Relaxed structures: R-3m NaErS2(10-14) on Fd-3m Si(100)

4 cells of NaErS2(10-14) on 9 of Si(100), with [4-40-1] along [011]; the film is strained by +4.1% and +2.4% in the plane and −1.2% along its normal. The learned potential PET-MAD placed the film on the substrate, for up to three pairs of terminations. DFT then relaxed up to 6 Å on each side of the interface, with the rest of the substrate held and the rest of the film rigid, and the same atoms of each slab alone.

The interface (28 Er, 18 H, 28 Na, 56 S and 153 Si atoms), relaxed in r2SCAN+rVV10:
283
Lattice="11.5209 0 0 0 11.5209 0 0 0 56" pbc="T T F"
H 1.923 1.66 6.95
H 5.763 1.66 6.95
H 9.603 1.66 6.95
H 1.923 5.5 6.95
H 5.763 5.5 6.95
H 9.603 5.5 6.95
H 1.923 9.34 6.95
H 5.763 9.34 6.95
H 9.603 9.34 6.95
H 1.915 3.691 8.1
H 5.755 3.691 8.1
H 9.595 3.691 8.1
H 1.915 7.531 8.1
H 5.755 7.531 8.1
H 9.595 7.531 8.1
H 1.915 11.371 8.1
H 5.755 11.371 8.1
H 9.595 11.371 8.1
Si 1.92 2.223 8.323
Si 5.76 2.223 8.323
Si 9.6 2.223 8.323
Si 1.92 6.063 8.323
Si 5.76 6.063 8.323
Si 9.6 6.063 8.323
Si 1.92 9.904 8.323
Si 5.76 9.904 8.323
Si 9.6 9.904 8.323
Si 3.839 1.896 9.615
Si 7.679 1.896 9.615
Si 11.52 1.896 9.615
Si 3.839 5.736 9.615
Si 7.679 5.736 9.615
Si 11.52 5.736 9.615
Si 3.839 9.576 9.615
Si 7.679 9.576 9.615
Si 11.52 9.576 9.615
Si 0 3.818 10.971
Si 3.841 3.818 10.971
Si 7.681 3.818 10.971
Si 0 7.658 10.971
Si 3.841 7.658 10.971
Si 7.681 7.658 10.971
Si 0 11.498 10.971
Si 3.841 11.498 10.971
Si 7.681 11.498 10.971
Si 1.92 0.002 12.327
Si 5.76 0.002 12.327
Si 9.6 0.002 12.327
Si 1.92 3.842 12.327
Si 5.76 3.842 12.327
Si 9.6 3.842 12.327
Si 1.92 7.683 12.327
Si 5.76 7.683 12.327
Si 9.6 7.683 12.327
Si 1.92 1.92 13.682
Si 5.76 1.92 13.682
Si 9.601 1.92 13.682
Si 1.92 5.76 13.682
Si 5.76 5.76 13.682
Si 9.601 5.76 13.682
Si 1.92 9.601 13.682
Si 5.76 9.601 13.682
Si 9.601 9.601 13.682
Si 0 1.92 15.039
Si 3.84 1.92 15.039
Si 7.681 1.92 15.039
Si 0 5.76 15.039
Si 3.84 5.76 15.039
Si 7.681 5.76 15.039
Si 0 9.601 15.039
Si 3.84 9.601 15.039
Si 7.681 9.601 15.039
Si 0 0 16.397
Si 3.84 0 16.397
Si 7.681 0 16.397
Si 0 3.84 16.397
Si 3.84 3.84 16.397
Si 7.681 3.84 16.397
Si 0 7.681 16.397
Si 3.84 7.681 16.397
Si 7.681 7.681 16.397
Si 1.92 0 17.755
Si 5.76 0 17.755
Si 9.601 0 17.755
Si 1.92 3.84 17.755
Si 5.76 3.84 17.755
Si 9.601 3.84 17.755
Si 1.92 7.681 17.755
Si 5.76 7.681 17.755
Si 9.601 7.681 17.755
Si 1.92 1.92 19.113
Si 5.76 1.92 19.113
Si 9.601 1.92 19.113
Si 1.92 5.76 19.113
Si 5.76 5.76 19.113
Si 9.601 5.76 19.113
Si 1.92 9.601 19.113
Si 5.76 9.601 19.113
Si 9.601 9.601 19.113
Si 0 1.92 20.47
Si 3.84 1.92 20.47
Si 7.681 1.92 20.47
Si 0 5.76 20.47
Si 3.84 5.76 20.47
Si 7.681 5.76 20.47
Si 0 9.601 20.47
Si 3.84 9.601 20.47
Si 7.681 9.601 20.47
Si 0 0 21.828
Si 3.84 0 21.828
Si 7.681 0 21.828
Si 0 3.84 21.828
Si 3.84 3.84 21.828
Si 7.681 3.84 21.828
Si 0 7.681 21.828
Si 3.84 7.681 21.828
Si 7.681 7.681 21.828
Si 1.92 0 23.186
Si 5.76 0 23.186
Si 9.601 0 23.186
Si 1.92 3.84 23.186
Si 5.76 3.84 23.186
Si 9.601 3.84 23.186
Si 1.92 7.681 23.186
Si 5.76 7.681 23.186
Si 9.601 7.681 23.186
Si 1.92 1.92 24.544
Si 5.76 1.92 24.544
Si 9.601 1.92 24.544
Si 1.92 5.76 24.544
Si 5.76 5.76 24.544
Si 9.601 5.76 24.544
Si 1.92 9.601 24.544
Si 5.76 9.601 24.544
Si 9.601 9.601 24.544
Si 7.684 5.712 25.835
Si 7.669 1.935 25.898
Si 11.518 1.906 25.893
Si 3.857 5.789 25.917
Si 11.518 5.763 25.913
Si 7.686 9.508 25.873
Si 0.004 9.696 25.893
Si 3.836 1.877 25.971
Si 3.828 9.625 25.957
Si 7.624 11.462 27.136
Si 7.674 7.555 27.219
Si 0.018 7.764 27.164
Si 11.486 3.796 27.253
Si 3.823 3.857 27.251
Si 7.681 3.88 27.281
Si 3.835 7.708 27.317
Si 0.08 0.065 27.359
Si 3.841 11.48 27.471
Si 9.552 0.011 28.474
Si 9.632 7.662 28.494
Si 5.745 3.795 28.614
Si 1.875 3.925 28.566
Si 1.846 7.745 28.604
Si 9.615 3.908 28.718
Si 5.794 7.62 28.658
Si 5.881 11.399 28.73
Si 1.899 0.072 28.953
Si 8.678 1.895 29.493
Si 9.151 9.602 29.675
Si 1.333 5.819 29.83
Si 10.465 5.877 29.832
Si 6.314 1.862 29.871
Si 6.061 5.694 29.94
Si 6.8 9.424 29.858
Si 2.606 2.225 30.005
Si 2.516 9.497 30.058
S 4.672 5.718 31.815
S 1.734 2.841 32.047
Er 4.663 2.885 32.019
S 10.009 6.26 32.075
S 7.126 8.865 32.105
Er 1.6 0.198 32.246
Na 10.282 3.072 32.205
Na 4.378 8.869 32.236
S 1.324 8.985 32.208
S 10.411 0.238 32.272
Na 7.394 0.346 32.295
Er 10.146 9.16 32.268
S 4.334 0.229 32.429
Er 7.323 6.022 32.365
S 7.408 3.375 32.465
Na 1.889 5.861 32.484
S 4.511 3.091 34.838
S 1.622 0.172 34.944
S 10.227 8.811 34.93
Er 4.379 0.352 35.012
Na 10.165 0.383 35.022
Na 1.555 3.121 34.997
Er 7.234 3.226 35.037
Na 4.447 6.042 35.02
S 7.398 6.046 35.02
Er 1.491 8.985 35.026
Na 7.193 9.025 35.02
S 7.153 0.463 35.111
S 10.061 3.382 35.098
Er 10.143 6.083 35.057
S 1.368 6.214 35.092
S 4.213 9.038 35.095
S 4.404 0.284 37.715
S 7.285 3.164 37.715
S 10.165 6.044 37.715
S 1.524 8.924 37.715
Na 1.455 0.392 37.783
Er 7.214 0.393 37.783
Na 4.335 3.272 37.783
Er 10.094 3.273 37.783
Er 1.453 6.153 37.783
Na 7.215 6.152 37.783
Er 4.334 9.034 37.783
Na 10.095 9.033 37.783
S 10.027 0.499 37.851
S 1.386 3.38 37.851
S 4.266 6.26 37.851
S 7.147 9.14 37.851
S 7.239 0.329 40.472
Na 4.289 0.437 40.54
Er 10.049 0.438 40.54
S 10.119 3.209 40.472
Er 1.408 3.318 40.54
Na 7.17 3.318 40.54
S 1.479 6.09 40.472
Er 4.288 6.199 40.54
Na 10.05 6.198 40.54
S 4.359 8.97 40.472
Na 1.409 9.078 40.54
Er 7.168 9.079 40.54
S 1.341 0.545 40.608
S 4.221 3.425 40.608
S 7.101 6.305 40.608
S 9.981 9.185 40.608
S 10.074 0.374 43.229
S 1.433 3.255 43.229
S 4.314 6.135 43.229
S 7.194 9.015 43.229
Er 1.363 0.484 43.297
Na 7.124 0.483 43.297
Er 4.243 3.364 43.297
Na 10.004 3.363 43.297
Na 1.364 6.243 43.297
Er 7.123 6.244 43.297
Na 4.244 9.123 43.297
Er 10.003 9.124 43.297
S 4.176 0.59 43.365
S 7.056 3.47 43.365
S 9.936 6.351 43.365
S 1.295 9.231 43.365
S 1.436 0.423 46.032
S 4.316 3.303 46.032
S 7.197 6.183 46.032
S 10.077 9.063 46.032
Er 4.196 0.544 46.113
Na 9.982 0.51 46.113
S 6.988 0.631 46.094
Na 1.341 3.39 46.113
Er 7.076 3.424 46.113
S 9.868 3.511 46.094
Na 4.222 6.271 46.113
Er 9.956 6.304 46.113
S 1.228 6.391 46.094
Er 1.316 9.185 46.113
Na 7.102 9.151 46.113
S 4.108 9.271 46.094
Er 7.138 0.481 48.716
Er 10.018 3.361 48.716
Er 1.377 6.241 48.716
Er 4.257 9.121 48.716
S 4.342 0.397 48.828
S 7.222 3.277 48.828
S 10.102 6.158 48.828
S 1.462 9.038 48.828
Na 1.273 0.591 48.884
Na 4.153 3.471 48.884
Na 7.034 6.351 48.884
Na 9.914 9.232 48.884
S 9.82 0.678 48.977
S 1.179 3.559 48.977
S 4.06 6.439 48.977
S 6.94 9.319 48.977

The strained slab of R-3m NaErS2(10-14) alone (28 Er, 28 Na and 56 S atoms), relaxed in r2SCAN+rVV10:
112
Lattice="11.5209 0 0 0 11.5209 0 0 0 30.24" pbc="T T F"
S 10.355 0.106 6.746
S 1.715 2.986 6.745
S 4.595 5.865 6.745
S 7.475 8.746 6.746
Na 7.369 0.217 6.819
Na 10.246 3.094 6.819
Na 1.609 5.976 6.818
Na 4.493 8.86 6.819
S 4.274 0.425 6.896
S 7.155 3.306 6.896
S 10.034 6.187 6.896
S 1.393 9.067 6.896
Er 1.5 0.32 7.018
Er 4.38 3.2 7.018
Er 7.261 6.08 7.018
Er 10.141 8.961 7.018
S 1.64 0.18 9.594
Er 4.414 0.285 9.583
Na 10.147 0.319 9.573
S 4.52 3.06 9.594
Na 1.506 3.2 9.572
Er 7.294 3.165 9.584
S 7.4 5.94 9.594
Er 10.175 6.046 9.583
Na 4.386 6.08 9.572
S 10.281 8.82 9.594
Er 1.534 8.926 9.583
Na 7.266 8.96 9.573
S 7.155 0.426 9.665
S 10.035 3.306 9.665
S 1.395 6.187 9.665
S 4.275 9.067 9.665
S 4.426 0.249 12.295
S 7.306 3.129 12.295
S 10.186 6.009 12.295
S 1.546 8.889 12.295
Na 1.476 0.357 12.363
Er 7.235 0.358 12.363
S 10.048 0.465 12.431
Na 4.356 3.237 12.363
Er 10.115 3.238 12.363
S 1.408 3.345 12.431
Er 1.475 6.119 12.363
Na 7.236 6.118 12.363
S 4.288 6.225 12.431
Er 4.355 8.999 12.363
Na 10.117 8.998 12.363
S 7.168 9.105 12.431
S 7.261 0.294 15.052
Na 4.311 0.403 15.12
Er 10.07 0.403 15.12
S 10.141 3.175 15.052
Er 1.429 3.284 15.12
Na 7.191 3.283 15.12
S 1.5 6.055 15.052
Er 4.31 6.164 15.12
Na 10.071 6.163 15.12
S 4.38 8.935 15.052
Na 1.431 9.043 15.12
Er 7.19 9.044 15.12
S 1.362 0.51 15.188
S 4.242 3.39 15.188
S 7.122 6.27 15.188
S 10.003 9.151 15.188
S 10.095 0.34 17.809
S 1.455 3.22 17.809
S 4.335 6.1 17.809
S 7.215 8.98 17.809
Er 1.384 0.449 17.877
Na 7.146 0.448 17.877
S 4.197 0.555 17.945
Er 4.264 3.329 17.877
Na 10.026 3.328 17.877
S 7.077 3.436 17.945
Na 1.385 6.208 17.877
Er 7.144 6.209 17.877
S 9.957 6.316 17.945
Na 4.265 9.089 17.877
Er 10.025 9.089 17.877
S 1.317 9.196 17.945
S 1.458 0.388 20.612
S 4.338 3.268 20.612
S 7.218 6.148 20.612
S 10.098 9.029 20.612
Er 4.217 0.509 20.693
Na 10.004 0.475 20.693
S 7.01 0.596 20.674
Na 1.363 3.356 20.693
Er 7.097 3.389 20.693
S 9.89 3.476 20.674
Na 4.243 6.236 20.693
Er 9.978 6.27 20.693
S 1.249 6.356 20.674
Er 1.337 9.15 20.693
Na 7.123 9.116 20.693
S 4.13 9.236 20.674
Er 7.159 0.446 23.296
Er 10.039 3.326 23.296
Er 1.399 6.206 23.296
Er 4.279 9.086 23.296
S 4.363 0.363 23.408
S 7.244 3.243 23.408
S 10.124 6.123 23.408
S 1.483 9.003 23.408
Na 1.295 0.556 23.464
Na 4.175 3.436 23.464
Na 7.055 6.317 23.464
Na 9.935 9.197 23.464
S 9.841 0.644 23.556
S 1.201 3.524 23.556
S 4.081 6.404 23.556
S 6.961 9.284 23.556
